Relaxed structures from a DFT study of an O vacancy holding one H in amorphous InGaZnO4

They can include metastable forms and reference structures, such as a clean host or a free molecule. Learned potentials proposed many of the starting structures, and made any amorphous part.

A periodic cell (Ga24HIn24O95Zn24, charge +1), relaxed in r2SCAN:
168
Lattice="12.9211 0 0 0 12.9211 0 0 0 12.9211" pbc="T T T"
O 11.34 3.426 0.043
Ga 8.849 6.89 0.005
Zn 11.964 5.276 0.077
O 8.347 3.778 0.323
O 9.01 11.508 0.256
In 3.72 4.647 0.482
O 2.832 6.723 0.476
Ga 9.919 0.116 0.647
O 5.949 7.862 0.653
Ga 4.11 8.122 0.787
O 1.236 11.223 0.868
O 11.407 9.775 1.009
O 6.487 1.531 1.166
O 5.822 4.843 1.151
In 7.393 9.74 1.244
O 3.459 2.422 1.267
O 0.504 2.525 1.426
In 12.122 7.898 1.44
O 9.581 1.73 1.481
Ga 12.478 11.137 1.522
O 11.435 12.688 1.633
Ga 7.904 2.58 1.691
O 12.822 5.894 1.657
O 8.153 6.574 1.731
O 3.721 9.619 1.704
Ga 6.241 6.449 2.038
In 2.993 11.519 1.967
In 11.467 2.751 2.076
Zn 1.642 6.555 2.227
Zn 4.911 1.461 2.304
Ga 1.994 3.099 2.274
O 2.741 4.805 2.334
Zn 9.574 5.774 2.629
O 4.49 7.138 2.655
O 0.884 8.45 2.661
O 8.831 9.916 2.875
O 6.12 10.061 2.902
O 3.764 0.111 3.066
O 10.738 4.422 3.099
O 10.815 7.312 3.125
O 8.03 3.137 3.42
O 12.587 11.026 3.379
O 4.859 2.728 3.726
In 4.236 9.064 3.684
Zn 12.286 5.499 3.767
Ga 9.863 8.679 3.848
Zn 3.477 5.949 3.945
O 6.524 5.95 3.94
Ga 0.92 9.787 3.936
O 2.601 10.629 3.917
In 11.29 12.641 3.852
O 9.16 0.295 4.035
O 11.551 1.817 3.972
O 1.848 2.719 4.052
O 1.216 6.087 4.209
Ga 7.384 9.741 4.172
Zn 9.558 2.282 4.346
In 6.348 3.937 4.35
O 8.23 8.119 4.609
Ga 3.462 2.949 4.91
In 2.981 12.672 4.954
O 0.957 0.22 5.166
O 3.208 7.728 5.15
Ga 7.872 12.769 5.199
In 0.218 2.409 5.342
O 3.991 4.688 5.335
Ga 6.789 7.229 5.255
O 5.694 8.813 5.258
O 10.621 9.512 5.299
O 6.11 0.152 5.48
O 12.117 4.36 5.541
Ga 1.371 7.359 5.522
O 7.712 10.88 5.607
O 0.877 9.178 5.726
H 12.428 7.105 5.815
O 11.279 12.382 5.911
O 3.592 1.507 6.074
O 9.559 2.8 6.21
O 6.459 3.405 6.314
O 3.619 11.326 6.413
In 9.809 11.067 6.477
In 5.687 11.209 6.634
In 10.313 4.666 6.745
Ga 0.003 12.647 6.681
O 1.77 3.55 6.841
Zn 4.221 8.264 6.77
In 11.573 8.342 6.844
O 8.651 12.862 6.937
In 5.697 1.598 7.005
O 6.978 6.741 6.967
O 10.158 6.766 7.015
Zn 2.061 10.314 7.032
Zn 0.295 4.884 7.069
In 3.218 5.082 7.235
O 1.493 6.421 7.204
O 0.056 1.494 7.277
Ga 9.075 1.651 7.538
Zn 6.77 4.891 7.468
O 0.522 11.255 7.7
Zn 2.369 1.935 7.758
O 4.325 6.692 7.885
O 5.497 9.586 7.935
O 10.623 9.975 8.02
O 8.676 4.883 8.217
O 5.753 12.596 8.226
O 11.749 4.326 8.288
Zn 6.578 8.027 8.367
O 2.874 9.073 8.354
O 7.522 1.931 8.546
O 4.358 2.044 8.53
Ga 9.176 6.67 8.6
Zn 12.086 2.328 8.723
Zn 1.587 7.668 8.768
O 10.313 1.511 8.869
O 12.679 8.329 8.912
O 2.116 0.607 9.179
O 6.03 4.809 9.223
O 8.31 8.213 9.162
Zn 7.34 0.089 9.281
O 3.146 4.415 9.28
In 12.347 10.422 9.34
Ga 4.33 9.545 9.436
In 4.143 0.148 9.535
Zn 9.355 9.77 9.537
Zn 7.958 3.668 9.67
In 4.48 6.221 9.922
O 10.415 6.38 9.923
O 8.914 11.82 9.914
O 11.926 12.5 9.888
In 4.864 3.307 10.121
Ga 11.239 4.667 10.078
Ga 10.253 0.238 10.183
O 5.405 8.135 10.167
Ga 0.788 12.885 10.279
O 12.773 3.095 10.364
O 2.273 6.673 10.377
O 4.052 11.104 10.374
In 1.454 4.553 10.486
O 1.071 11.051 10.511
O 9.729 3.73 10.624
O 10.859 9.597 10.802
In 11.742 7.63 10.894
O 12.592 5.575 11.118
O 6.521 12.838 11.106
O 4.384 1.533 11.23
O 6.765 3.135 11.249
O 4.805 4.979 11.633
Zn 7.883 11.555 11.627
Zn 6.669 8.188 11.7
O 7.56 6.235 11.784
O 0.946 0.801 11.906
O 9.925 1.019 11.864
Ga 1.959 7.551 11.968
O 3.268 8.886 12.009
In 2.298 10.706 12.046
Zn 5.169 11.578 11.997
Zn 6.243 1.491 12.179
Ga 9.694 2.917 12.248
O 2.146 3.62 12.196
Zn 0.141 2.559 12.305
O 0.296 8.145 12.319
O 6.512 10.29 12.308
Ga 6.742 4.68 12.386
In 2.793 1.417 12.527
Zn 10.106 9.914 12.576
O 8.544 8.707 12.669
O 10.69 6.836 12.879
O 3.59 12.247 12.903

A periodic cell (Ga24HIn24O95Zn24, charge +1), relaxed in HSE06:
168
Lattice="12.9211 0 0 0 12.9211 0 0 0 12.9211" pbc="T T T"
O 11.341 3.434 0.047
Ga 8.836 6.899 0.01
Zn 11.951 5.293 0.076
O 8.336 3.745 0.306
O 9.043 11.521 0.25
In 3.706 4.659 0.474
O 2.832 6.726 0.469
Ga 9.946 0.121 0.645
O 5.935 7.861 0.657
Ga 4.101 8.122 0.795
O 1.249 11.234 0.881
O 11.434 9.779 1
O 5.801 4.849 1.123
O 6.487 1.532 1.168
O 3.442 2.412 1.267
In 7.376 9.731 1.256
O 0.493 2.543 1.435
In 12.12 7.906 1.441
O 9.6 1.726 1.488
Ga 12.492 11.137 1.531
O 11.448 12.682 1.638
Ga 7.917 2.56 1.685
O 12.805 5.913 1.657
O 8.138 6.549 1.723
O 3.725 9.616 1.714
Ga 6.229 6.435 2.031
In 3.011 11.513 1.967
In 11.466 2.768 2.079
Zn 1.627 6.556 2.225
Zn 4.906 1.474 2.311
Ga 1.99 3.102 2.275
O 2.732 4.807 2.322
Zn 9.585 5.8 2.632
O 0.879 8.461 2.647
O 4.49 7.133 2.654
O 8.806 9.911 2.883
O 6.116 10.057 2.902
O 3.779 0.095 3.068
O 10.742 4.43 3.089
O 10.802 7.337 3.114
O 8.034 3.113 3.415
O 12.592 11.033 3.383
O 4.855 2.755 3.723
In 4.236 9.057 3.681
Zn 12.282 5.504 3.776
In 11.298 12.651 3.839
Zn 3.484 5.939 3.949
O 6.51 5.918 3.933
Ga 9.843 8.685 3.85
Ga 0.93 9.792 3.923
O 2.61 10.628 3.904
O 9.172 0.286 4.049
O 11.563 1.817 3.966
O 1.849 2.728 4.054
O 1.203 6.109 4.21
Ga 7.36 9.726 4.185
Zn 9.568 2.271 4.357
In 6.372 3.91 4.351
O 8.215 8.1 4.59
Ga 3.463 2.955 4.913
In 2.993 12.678 4.947
O 3.221 7.727 5.141
O 0.987 0.23 5.181
Ga 6.78 7.206 5.235
O 5.698 8.791 5.23
Ga 7.888 12.751 5.209
In 0.223 2.409 5.341
O 10.591 9.486 5.318
O 3.959 4.689 5.358
O 6.141 0.169 5.514
O 12.099 4.347 5.543
Ga 1.391 7.372 5.52
O 7.698 10.874 5.609
O 0.897 9.179 5.703
H 12.409 7.112 5.846
O 11.304 12.347 5.88
O 3.609 1.513 6.067
O 9.549 2.796 6.224
O 6.446 3.411 6.313
O 3.635 11.329 6.385
In 9.832 11.061 6.47
In 5.686 11.238 6.648
Ga 0.009 12.648 6.673
O 1.756 3.545 6.848
In 10.309 4.65 6.764
Zn 4.241 8.246 6.761
In 11.542 8.322 6.859
O 8.69 12.838 6.93
In 5.705 1.611 7.018
O 6.934 6.744 6.951
O 10.146 6.741 7.026
Zn 2.064 10.323 7.019
Zn 0.284 4.887 7.052
In 3.19 5.081 7.245
O 1.481 6.426 7.192
O 0.024 1.493 7.257
Ga 9.092 1.625 7.542
Zn 6.758 4.9 7.476
O 0.527 11.265 7.703
Zn 2.388 1.938 7.752
O 4.283 6.687 7.893
O 5.506 9.593 7.914
O 10.636 9.978 8.015
O 8.662 4.884 8.227
O 5.746 12.605 8.24
O 11.744 4.326 8.289
O 2.881 9.083 8.339
Zn 6.604 8.049 8.356
O 7.537 1.913 8.536
O 4.367 2.045 8.535
Ga 9.186 6.654 8.62
Zn 12.084 2.334 8.717
Zn 1.595 7.674 8.759
O 10.319 1.492 8.877
O 12.682 8.337 8.921
O 2.119 0.601 9.169
O 5.996 4.81 9.217
O 8.331 8.208 9.15
Zn 7.332 0.086 9.303
O 3.12 4.408 9.281
In 12.362 10.419 9.339
Ga 4.336 9.551 9.409
In 4.135 0.156 9.536
Zn 9.376 9.771 9.536
Zn 7.964 3.65 9.668
In 4.475 6.226 9.914
O 10.435 6.375 9.925
O 8.915 11.824 9.932
O 11.936 12.487 9.904
In 4.842 3.32 10.12
Ga 11.256 4.661 10.083
Ga 10.265 0.226 10.192
O 5.398 8.141 10.154
O 4.066 11.108 10.35
Ga 0.799 12.879 10.276
O 12.78 3.11 10.359
O 2.276 6.68 10.378
In 1.456 4.559 10.503
O 1.079 11.052 10.52
O 9.742 3.726 10.622
O 10.869 9.588 10.803
In 11.749 7.631 10.891
O 12.599 5.576 11.119
O 6.523 12.846 11.127
O 4.372 1.539 11.222
O 6.743 3.15 11.235
O 4.781 4.985 11.621
Zn 6.647 8.196 11.712
Zn 7.884 11.575 11.658
O 7.551 6.239 11.792
O 0.967 0.814 11.891
O 9.947 1.024 11.867
Ga 1.959 7.555 11.966
O 3.247 8.901 12.03
Zn 5.166 11.568 11.977
In 2.287 10.712 12.06
Zn 6.235 1.509 12.178
Ga 9.707 2.919 12.244
O 2.148 3.624 12.201
Zn 0.146 2.564 12.307
O 0.291 8.125 12.313
O 6.517 10.297 12.331
Ga 6.733 4.682 12.377
In 2.8 1.414 12.529
Zn 10.112 9.908 12.587
O 8.536 8.714 12.695
O 10.673 6.844 12.88
O 3.586 12.238 12.897
